Relaxed structures: Pm-3m Ba3SnO(110) on C2/m CuAl(11-2)

4 cells of Ba3SnO(110) on 3 of CuAl(11-2), with [001] along [021]; the film is strained by +0.4% and −3.9% in the plane and +1.3% along its normal. The learned potential PET-MAD placed the film on the substrate, for up to three pairs of terminations. DFT then relaxed up to 6 Å on each side of the interface, with the rest of the substrate held and the rest of the film rigid, and the same atoms of each slab alone.

The interface (75 Al, 36 Ba, 75 Cu, 12 O and 12 Sn atoms), relaxed in r2SCAN+rVV10:
210
Lattice="6.3123 8.5358 0 -12.5944 8.5358 0 0 0 38.4" pbc="T T F"
Cu -10.731 9.674 7.25
Cu -4.429 9.674 7.25
Cu 1.873 9.674 7.25
Al -4.593 3.488 7.629
Al 1.709 3.488 7.629
Al -5.045 7.365 7.585
Al 1.257 7.365 7.585
Al -8.84 8.29 7.581
Al -2.538 8.29 7.581
Al 3.765 8.29 7.581
Al -4.583 12.024 7.629
Al -5.035 15.9 7.585
Cu -3.094 5.741 7.686
Cu 3.208 5.741 7.686
Cu -3.084 14.276 7.686
Cu -2.356 2.247 7.961
Al -1.01 4.324 8.036
Cu -8.648 10.783 7.961
Cu -2.346 10.783 7.961
Al -7.302 12.86 8.036
Al -1 12.86 8.036
Al -0.219 1.038 8.382
Al -6.511 9.574 8.382
Al -0.209 9.574 8.382
Cu -7.27 6.806 8.524
Cu -0.968 6.806 8.524
Cu -7.26 15.342 8.524
Cu -5.262 5.389 8.997
Cu 1.04 5.389 8.997
Cu -5.252 13.924 8.997
Cu -3.184 4.082 9.631
Cu -9.476 12.618 9.631
Cu -3.174 12.618 9.631
Al -10.234 10.036 9.721
Al -3.931 10.036 9.721
Al 2.371 10.036 9.721
Al -9.501 6.582 9.989
Al -3.199 6.582 9.989
Al 3.103 6.582 9.989
Cu -8.106 8.677 10.127
Cu -1.804 8.677 10.127
Cu 4.499 8.676 10.127
Al -1.416 2.647 10.289
Al -7.709 11.183 10.289
Al -1.406 11.183 10.289
Cu -7.295 5.143 10.499
Cu -0.993 5.143 10.499
Al -5.918 7.286 10.548
Al 0.384 7.286 10.548
Cu -7.285 13.679 10.499
Al -5.908 15.822 10.548
Cu 0.33 1.224 11.036
Al -5.176 3.74 10.951
Al 1.127 3.74 10.951
Cu -5.962 9.76 11.036
Cu 0.34 9.76 11.036
Al -5.166 12.276 10.951
Cu -10.212 8.35 11.582
Cu -3.909 8.35 11.582
Cu 2.393 8.35 11.582
Al -2.664 4.455 12.132
Cu -8.173 6.975 12.104
Cu -1.871 6.975 12.104
Cu 4.431 6.975 12.104
Al -8.956 12.991 12.132
Al -2.654 12.991 12.132
Al -8.188 9.458 12.521
Al -1.886 9.458 12.521
Al 4.416 9.458 12.521
Cu -0.537 3.048 12.645
Cu -6.829 11.584 12.645
Cu -0.527 11.584 12.645
Al -6.409 5.558 12.808
Al -0.107 5.558 12.808
Al -6.399 14.094 12.808
Cu -5.978 8.068 12.971
Cu 0.324 8.068 12.971
Cu -5.968 16.604 12.971
Al -10.922 10.194 13.094
Al -4.62 10.194 13.094
Al 1.683 10.194 13.094
Cu -4.635 4.144 13.511
Cu 1.668 4.143 13.511
Al -3.852 6.661 13.483
Al 2.45 6.661 13.483
Cu -4.625 12.679 13.511
Al -3.842 15.196 13.483
Cu -2.604 2.771 14.029
Cu -8.877 11.291 14.036
Cu -2.589 11.309 14.106
Cu -0.587 1.355 14.584
Al 4.929 7.324 14.631
Cu -6.863 9.869 14.587
Cu -0.536 9.891 14.561
Al -1.333 7.29 14.668
Al -7.648 7.373 14.671
Al -0.517 12.414 14.996
Al -0.594 3.83 15.057
Al -6.807 12.303 15.131
Cu -5.56 14.489 15.136
Cu 0.792 5.931 15.202
Cu -5.54 6.016 15.179
Cu 1.598 2.437 15.445
Al -11.486 8.445 15.386
Al 1.131 8.421 15.403
Al -5.122 8.471 15.385
Cu 1.647 10.973 15.476
Al -3.457 13.229 15.539
Al -3.318 4.543 15.648
Al 3.02 4.539 15.582
Cu -4.639 10.934 15.556
Al -2.527 9.484 15.906
Al -8.863 9.594 15.949
Al 3.665 9.585 15.853
Cu -3.325 7.003 16.015
Cu -9.636 7.085 15.996
Cu 3.006 7.061 16.078
Cu -7.523 14.186 16.642
Cu -1.276 5.589 16.675
Cu -7.594 5.741 16.652
Al -0.11 1.805 17.147
Cu -5.567 4.326 17.074
Cu 0.677 4.21 17.198
Cu 5.21 8.039 17.178
Al 0.01 10.426 17.183
Al -2.023 11.979 17.25
Cu -5.498 12.642 17.297
Al -6.213 10.146 17.455
Cu 2.008 9.012 17.618
Al -5.371 15.158 17.591
Al 0.916 6.616 17.688
Al -5.467 6.798 17.732
Cu -10.583 8.839 17.652
Cu -4.189 8.938 17.652
Cu 2.946 5.257 17.88
Al -10.247 11.229 17.875
Al -3.891 2.918 18.041
Al -7.805 12.174 17.994
Cu -3.42 13.787 18.02
Cu -3.39 5.3 18.072
Al -2.111 7.372 18.138
Al -8.56 7.401 18.275
Cu 4.133 9.881 18.349
Cu -8.389 9.822 18.39
Cu -2.075 9.905 18.381
Cu -0.125 8.512 18.568
Al -1.304 3.741 18.776
Al 3.297 7.474 19.043
Al -3.955 11.526 19.053
Cu -6.624 8.283 19.401
Ba -0.601 13.077 20.089
Ba -0.002 0.316 20.312
Ba 2.217 4.543 20.637
Ba -3.677 8.595 20.734
Ba -6.473 13.54 20.963
Ba 0.173 9.438 21.331
Ba -3.327 5.124 21.436
Ba -9.221 9.513 21.444
Sn 3.264 7.543 21.895
Sn -3.434 11.782 21.878
O 1.127 11.81 21.943
Sn -0.499 3.236 22.019
Sn -6.538 7.439 22.041
O -8.237 11.919 22.012
O -11.202 7.746 22.052
O -1.884 7.538 22.181
Ba -3.46 14.969 23.625
Ba -0.233 6.434 23.69
Ba -6.481 10.757 23.726
Ba 2.839 10.721 23.765
Ba -0.26 12.771 23.798
Ba 6.164 8.512 23.875
Ba 3.115 4.268 23.981
Ba -3.216 8.487 24.055
Ba -0.292 3.269 25.797
Sn -3.43 5.404 25.8
O 1.287 5.397 25.8
Ba -6.59 7.537 25.797
Ba 2.864 7.537 25.797
Sn -9.727 9.671 25.8
O -5.01 9.665 25.8
Sn -0.274 9.671 25.8
O 4.443 9.665 25.8
Ba -3.433 11.805 25.797
Sn -6.571 13.939 25.8
O -1.854 13.933 25.8
Ba 3.018 4.24 27.579
Ba -3.279 8.507 27.579
Ba 6.174 8.507 27.579
Ba -0.123 12.775 27.579
Ba -0.195 6.451 27.883
Ba -6.492 10.719 27.883
Ba 2.961 10.719 27.883
Ba -3.336 14.987 27.883
Sn -0.204 3.256 29.496
Sn -6.501 7.524 29.496
Sn 2.952 7.524 29.496
Sn -3.345 11.792 29.496
O -2.173 7.706 29.776
O -8.47 11.974 29.776
O 0.983 11.974 29.776
O -5.314 16.242 29.776
Ba -3.273 5.297 29.969
Ba -9.57 9.565 29.969
Ba -0.117 9.565 29.969
Ba -6.414 13.833 29.969
Ba 2.429 4.657 31.214
Ba -3.868 8.924 31.214
Ba 5.585 8.924 31.214
Ba -0.712 13.192 31.214

The strained slab of Pm-3m Ba3SnO(110) alone (36 Ba, 12 O and 12 Sn atoms), relaxed in r2SCAN+rVV10:
60
Lattice="6.3123 8.5358 0 -12.5944 8.5358 0 0 0 24" pbc="T T F"
Ba 2.409 4.687 6.548
Ba -3.888 8.952 6.549
Ba -0.732 13.221 6.549
Ba 5.571 8.95 6.55
Ba -3.259 5.29 7.868
Ba -9.556 9.561 7.872
Ba -0.103 9.558 7.869
Ba -6.402 13.82 7.866
O -2.213 7.73 7.994
O -8.507 12.005 7.993
O 0.943 11.999 7.994
O -5.348 16.267 7.998
Sn -0.201 3.272 8.337
Sn -6.501 7.541 8.338
Sn 2.954 7.542 8.337
Sn -3.343 11.807 8.337
Ba -0.227 6.47 10.028
Ba -6.523 10.737 10.032
Ba 2.929 10.739 10.028
Ba -3.371 15.007 10.023
Ba 2.975 4.271 10.158
Ba -3.323 8.536 10.158
Ba 6.129 8.536 10.159
Ba -0.169 12.806 10.158
Ba -0.302 3.288 12.014
Sn -3.44 5.423 12.017
O 1.277 5.416 12.018
Ba -6.6 7.556 12.014
Ba 2.854 7.556 12.014
Sn -9.737 9.69 12.017
O -5.02 9.684 12.018
Sn -0.284 9.69 12.017
O 4.433 9.684 12.018
Ba -3.443 11.824 12.014
Sn -6.581 13.958 12.017
O -1.864 13.952 12.018
Ba 3.008 4.259 13.797
Ba -3.289 8.526 13.797
Ba 6.164 8.526 13.797
Ba -0.133 12.794 13.797
Ba -0.205 6.471 14.1
Ba -6.502 10.738 14.1
Ba 2.951 10.738 14.1
Ba -3.346 15.006 14.1
Sn -0.214 3.275 15.714
Sn -6.511 7.543 15.714
Sn 2.942 7.543 15.714
Sn -3.355 11.811 15.714
O -2.183 7.725 15.993
O -8.48 11.993 15.993
O 0.973 11.993 15.993
O -5.324 16.261 15.993
Ba -3.283 5.316 16.186
Ba -9.58 9.584 16.186
Ba -0.127 9.584 16.186
Ba -6.424 13.852 16.186
Ba 2.419 4.676 17.432
Ba -3.878 8.944 17.432
Ba 5.575 8.943 17.432
Ba -0.722 13.211 17.432

The interface (75 Al, 36 Ba, 75 Cu, 12 O and 12 Sn atoms), relaxed in r2SCAN+rVV10:
210
Lattice="6.3123 8.5358 0 -12.5944 8.5358 0 0 0 38.4" pbc="T T F"
Al -8.875 8.333 7.31
Al -2.573 8.333 7.31
Al 3.729 8.333 7.31
Cu -3.103 5.82 7.424
Cu 3.199 5.82 7.424
Cu -3.093 14.355 7.424
Al -5.025 7.46 7.511
Al 1.278 7.46 7.511
Al -5.015 15.995 7.511
Al 1.531 3.224 7.718
Al -4.761 11.76 7.718
Al 1.541 11.76 7.718
Cu -2.444 2.219 7.817
Al -1.036 4.297 7.808
Cu -8.736 10.755 7.817
Cu -2.434 10.755 7.817
Al -7.329 12.833 7.808
Al -1.026 12.833 7.808
Al -0.26 1.057 8.118
Al -6.552 9.593 8.118
Al -0.25 9.593 8.118
Cu -7.28 6.798 8.283
Cu -0.977 6.798 8.283
Cu -7.27 15.334 8.283
Cu -5.269 5.372 8.775
Cu 1.033 5.372 8.775
Cu -5.259 13.908 8.775
Al -10.373 9.632 9.249
Al -4.071 9.632 9.249
Al 2.231 9.631 9.249
Cu -3.157 4.152 9.358
Cu -9.449 12.688 9.358
Cu -3.147 12.688 9.358
Al -9.514 6.616 9.75
Al -3.212 6.616 9.75
Al 3.09 6.616 9.75
Cu -8.111 8.681 9.892
Cu -1.809 8.681 9.892
Cu 4.493 8.681 9.892
Al -1.483 2.637 10.095
Al -7.775 11.173 10.095
Al -1.473 11.173 10.095
Cu -7.291 5.143 10.28
Cu -0.989 5.143 10.28
Al -5.93 7.294 10.316
Al 0.372 7.294 10.316
Cu -7.281 13.678 10.28
Al -5.92 15.83 10.316
Al -5.153 3.696 10.703
Al 1.15 3.696 10.703
Al -5.142 12.231 10.703
Cu 0.32 1.233 10.801
Cu -5.972 9.769 10.801
Cu 0.33 9.769 10.801
Cu -10.216 8.354 11.382
Cu -3.913 8.354 11.382
Cu 2.389 8.354 11.382
Al -2.677 4.461 11.914
Cu -8.178 6.976 11.871
Cu -1.876 6.976 11.871
Cu 4.426 6.976 11.871
Al -8.969 12.997 11.914
Al -2.667 12.997 11.914
Al -8.188 9.458 12.287
Al -1.886 9.458 12.287
Al 4.416 9.458 12.287
Cu -0.537 3.048 12.411
Cu -6.829 11.584 12.411
Cu -0.527 11.584 12.411
Al -6.409 5.558 12.574
Al -0.107 5.558 12.574
Al -6.399 14.094 12.574
Cu -5.978 8.068 12.737
Cu 0.324 8.068 12.737
Cu -5.968 16.604 12.737
Al -10.922 10.194 12.86
Al -4.62 10.194 12.86
Al 1.683 10.194 12.86
Al -3.852 6.661 13.249
Al 2.45 6.661 13.249
Al -3.842 15.196 13.249
Cu -4.635 4.144 13.277
Cu 1.668 4.143 13.277
Cu -4.625 12.679 13.277
Cu -2.623 2.754 13.84
Cu -8.894 11.325 13.809
Cu -2.597 11.295 13.816
Cu -0.602 1.34 14.373
Al -7.637 7.336 14.401
Al -1.367 7.378 14.426
Al 4.934 7.358 14.438
Cu -0.591 9.839 14.384
Cu -6.858 9.883 14.351
Al -0.607 3.863 14.758
Al -0.586 12.331 14.839
Cu -5.548 5.951 14.943
Cu 0.764 5.976 14.908
Al -6.905 12.376 14.856
Cu -5.536 14.482 14.902
Al -11.454 8.437 15.144
Al 1.22 8.443 15.111
Cu 1.593 2.45 15.184
Al -5.122 8.448 15.159
Cu 1.575 10.95 15.205
Cu -4.678 10.985 15.21
Al -3.423 4.562 15.451
Al 2.985 4.575 15.463
Al -3.332 13.051 15.479
Al -8.942 9.515 15.55
Cu -9.599 7.024 15.742
Al -2.608 9.586 15.743
Cu -3.343 7.037 15.801
Al 3.73 9.559 15.792
Cu 2.991 7.04 15.878
Cu -7.586 5.663 16.375
Cu -1.314 5.769 16.393
Cu -7.55 14.293 16.48
Cu 0.702 4.25 16.82
Al 0.018 1.684 16.948
Cu -5.625 4.201 16.948
Al -0.031 10.042 16.947
Al -6.261 10.269 16.89
Cu -5.553 12.774 16.907
Al -1.645 3.61 17.337
Al 0.768 6.701 17.348
Al -5.291 15.186 17.303
Al -5.467 6.649 17.431
Cu -4.226 8.842 17.523
Cu -10.492 8.868 17.465
Al -3.965 2.688 17.614
Cu 2.047 8.809 17.56
Al -10.188 11.329 17.584
Al -1.504 12.154 17.773
Al -8.332 7.408 17.945
Cu -8.31 9.848 17.884
Al -3.97 11.295 17.893
Al -7.76 12.283 17.926
Cu -3.342 13.791 17.905
Cu -3.505 5.165 17.968
Cu 2.819 5.265 17.981
Al -2.318 7.297 18.164
Cu -2.054 9.792 18.169
Al 4.058 7.381 18.255
Cu 4.263 9.866 18.273
Cu -6.347 16.921 18.511
Cu -6.335 8.554 18.688
Cu -0.283 8.224 18.98
Cu 1.846 7.176 19.513
Cu -10.231 7.328 19.469
Cu -4.396 7.04 19.639
Ba -0.158 4.327 20.1
Ba -5.992 14.004 20.303
Ba 0.725 10.705 20.365
Ba -9.136 10.175 20.594
Ba -6.973 5.503 20.79
Ba -3.144 9.668 21.13
Ba -0.254 0.655 21.432
O -4.735 7.264 21.535
Ba 3.235 5.209 21.581
Sn 0.227 7.466 21.648
O 1.585 3.024 21.846
O -1.302 11.619 21.86
Sn -2.842 2.94 22.146
O 4.938 7.015 22.088
Sn -9.722 7.198 22.085
Sn -6.326 11.348 22.231
Ba -3.098 6.227 23.13
Ba -6.178 8.154 23.606
Ba 3.185 8.261 23.698
Ba -3.046 12.498 23.685
Ba 0.034 10.64 23.791
Ba 0.098 3.955 23.861
Ba -9.5 10.484 23.93
Ba -6.3 14.708 23.967
Sn 0.077 0.796 25.741
Ba -3.06 2.93 25.738
Sn -6.22 5.064 25.741
O -1.484 5.07 25.742
Sn 3.234 5.064 25.741
Ba -9.357 7.198 25.738
Ba 0.096 7.198 25.738
O -7.781 9.338 25.742
Sn -3.064 9.331 25.741
O 1.673 9.338 25.742
Ba -6.201 11.466 25.738
O -4.625 13.606 25.742
Ba -3.214 6.227 27.521
Ba -9.512 10.495 27.521
Ba -0.058 10.495 27.521
Ba -6.355 14.763 27.521
Ba -0.001 4.016 27.824
Ba -6.299 8.284 27.824
Ba 3.155 8.283 27.824
Ba -3.142 12.551 27.824
Sn -3.148 2.943 29.438
Sn -9.445 7.211 29.438
Sn 0.008 7.211 29.438
Sn -6.289 11.479 29.438
O 1.977 2.761 29.717
O -4.321 7.029 29.717
O 5.133 7.029 29.717
O -1.164 11.296 29.717
Ba -0.08 0.902 29.91
Ba -6.377 5.17 29.91
Ba 3.076 5.17 29.91
Ba -3.221 9.438 29.91
Ba -2.625 5.81 31.156
Ba -8.923 10.078 31.156
Ba 0.531 10.078 31.156
Ba -5.767 14.346 31.156

The interface (75 Al, 36 Ba, 75 Cu, 12 O and 12 Sn atoms), relaxed in r2SCAN+rVV10:
210
Lattice="6.3123 8.5358 0 -12.5944 8.5358 0 0 0 38.4" pbc="T T F"
Cu -0.143 2.553 7.087
Cu -6.435 11.089 7.087
Cu -0.133 11.089 7.087
Cu -10.765 9.723 7.472
Cu -4.463 9.723 7.472
Cu 1.84 9.723 7.472
Al -4.382 3.657 7.627
Al 1.92 3.657 7.627
Al -4.372 12.193 7.627
Al -5.054 7.318 7.774
Al 1.248 7.318 7.774
Al -8.885 8.312 7.832
Al -2.582 8.312 7.832
Al 3.72 8.312 7.832
Al -5.044 15.854 7.774
Cu -3.124 5.827 7.916
Cu 3.179 5.827 7.916
Cu -3.114 14.363 7.916
Cu -2.309 2.217 8.181
Al -1.094 4.437 8.19
Cu -8.601 10.753 8.181
Cu -2.299 10.753 8.181
Al -7.386 12.973 8.19
Al -1.084 12.973 8.19
Al -0.201 0.803 8.739
Al -6.493 9.339 8.739
Al -0.191 9.339 8.739
Cu -7.279 6.84 8.767
Cu -0.977 6.84 8.767
Cu -7.269 15.376 8.767
Cu -5.268 5.375 9.252
Cu 1.034 5.375 9.252
Cu -5.258 13.911 9.252
Cu -3.197 4.062 9.833
Cu -9.489 12.597 9.833
Cu -3.187 12.597 9.833
Al -10.239 10.071 9.922
Al -3.936 10.071 9.922
Al 2.366 10.071 9.922
Al -9.521 6.561 10.249
Al -3.219 6.561 10.249
Al 3.083 6.561 10.249
Cu -8.146 8.672 10.397
Cu -1.844 8.672 10.397
Cu 4.458 8.672 10.397
Al -1.396 2.659 10.492
Al -7.688 11.195 10.492
Al -1.385 11.195 10.492
Cu -7.303 5.136 10.709
Cu -1.001 5.136 10.709
Cu -7.293 13.671 10.709
Al -5.925 7.273 10.8
Al 0.378 7.273 10.8
Al -5.915 15.809 10.8
Al -5.166 3.747 11.201
Al 1.137 3.746 11.201
Al -5.156 12.282 11.201
Cu 0.333 1.229 11.272
Cu -5.959 9.765 11.272
Cu 0.343 9.765 11.272
Cu -10.216 8.36 11.815
Cu -3.914 8.36 11.815
Cu 2.388 8.359 11.815
Cu -8.183 6.973 12.339
Cu -1.881 6.973 12.339
Cu 4.421 6.973 12.339
Al -2.664 4.455 12.367
Al -8.956 12.991 12.367
Al -2.654 12.991 12.367
Al -8.188 9.458 12.756
Al -1.886 9.458 12.756
Al 4.416 9.458 12.756
Cu -0.537 3.048 12.879
Cu -6.829 11.584 12.879
Cu -0.527 11.584 12.879
Al -6.409 5.558 13.042
Al -0.107 5.558 13.042
Al -6.399 14.094 13.042
Cu -5.978 8.068 13.205
Cu 0.324 8.068 13.205
Cu -5.968 16.604 13.205
Al -10.922 10.194 13.329
Al -4.62 10.194 13.329
Al 1.683 10.194 13.329
Cu -4.652 4.118 13.726
Al 2.458 6.635 13.709
Al -3.864 6.671 13.704
Al -3.863 15.187 13.727
Cu 1.672 4.138 13.754
Cu -4.624 12.684 13.752
Cu -2.594 2.779 14.341
Cu -8.907 11.287 14.281
Cu -2.582 11.293 14.271
Cu -0.544 1.336 14.806
Cu -6.879 9.878 14.834
Cu -0.56 9.875 14.823
Al -7.669 7.343 14.898
Al 4.975 7.256 14.908
Al -1.351 7.36 14.899
Al -0.496 3.838 15.219
Al -6.925 12.369 15.311
Cu -5.585 5.989 15.366
Cu 0.766 5.981 15.378
Al -0.519 12.318 15.361
Cu -5.518 14.435 15.473
Al -11.453 8.403 15.605
Al -5.126 8.469 15.613
Al 1.188 8.456 15.56
Cu -4.726 10.995 15.662
Cu 1.635 2.376 15.782
Al -3.48 4.717 15.754
Cu 1.673 10.947 15.789
Al -3.282 13.084 15.831
Al 2.944 4.508 15.909
Al -8.889 9.504 16.128
Al 3.77 9.455 16.085
Cu 2.972 6.976 16.241
Al -2.567 9.587 16.185
Cu -9.618 7.05 16.301
Cu -3.303 7.094 16.282
Cu -7.568 5.711 16.87
Cu -1.296 5.713 16.865
Cu -7.613 14.113 16.991
Cu 0.658 4.252 17.322
Al -2.024 3.407 17.433
Al -6.413 10.205 17.389
Al -0.075 1.62 17.49
Cu -5.539 4.17 17.503
Cu -5.67 12.732 17.461
Al 0.055 10.15 17.6
Al -5.448 6.671 17.775
Al 0.792 6.76 17.824
Cu 2.093 8.918 17.76
Cu -10.62 8.953 17.858
Al -5.55 15.275 17.91
Cu -4.255 8.77 17.988
Al -3.982 11.209 18.029
Al -1.552 12.216 18.149
Cu -3.437 13.839 18.117
Cu -3.426 5.313 18.206
Cu 2.837 5.334 18.291
Al 4.332 7.533 18.291
Al -10.266 11.423 18.299
Al -1.945 7.481 18.521
Cu -8.535 9.827 18.564
Cu -2.106 9.88 18.596
Cu 4.116 9.909 18.621
Al -7.616 12.154 19.026
Al -4.065 2.98 19.202
Al -9.748 7.398 19.466
Ba -0.806 4.403 20.331
Ba -6.674 8.525 20.474
Ba 1.988 8.363 20.746
Ba -4.247 12.819 20.808
Ba -0.036 0.703 21.078
Ba -6.647 4.856 21.248
Ba 2.726 4.873 21.589
Ba -3.24 9.216 21.587
Sn -3.701 2.961 22.024
O 0.787 2.967 22.053
Sn -7.015 11.499 22.14
O 3.826 7.125 22.237
O -5.433 7.214 22.167
Sn -9.77 7.287 22.208
O -2.281 11.566 22.215
Sn -0.629 7.107 22.456
Ba -6.916 14.798 23.78
Ba -3.808 6.156 23.857
Ba -10.119 10.459 23.899
Ba -0.551 10.506 23.919
Ba -0.623 3.837 23.971
Ba -6.814 8.202 24.052
Ba 2.668 8.205 24.129
Ba -3.599 12.483 24.15
Sn -0.661 0.843 25.968
Ba -3.82 2.977 25.965
Sn -6.958 5.111 25.968
O -2.241 5.104 25.969
Sn 2.495 5.111 25.968
Ba -10.118 7.244 25.965
Ba -0.664 7.244 25.965
O -8.538 9.372 25.969
Sn -3.802 9.379 25.968
O 0.915 9.372 25.969
Ba -6.961 11.512 25.965
O -5.382 13.64 25.969
Ba -0.51 3.947 27.748
Ba -6.807 8.215 27.748
Ba 2.646 8.215 27.748
Ba -3.651 12.483 27.748
Ba -3.723 6.159 28.051
Ba -10.02 10.427 28.051
Ba -0.567 10.427 28.051
Ba -6.864 14.695 28.051
Sn -3.732 2.964 29.665
Sn -10.03 7.232 29.665
Sn -0.576 7.232 29.665
Sn -6.873 11.5 29.665
O 0.596 3.146 29.944
O -5.701 7.414 29.944
O 3.752 7.414 29.944
O -2.545 11.682 29.944
Ba -0.503 0.737 30.137
Ba -6.801 5.004 30.137
Ba 2.653 5.004 30.137
Ba -3.645 9.272 30.137
Ba -1.099 4.364 31.383
Ba -7.396 8.632 31.383
Ba 2.057 8.632 31.383
Ba -4.24 12.9 31.383
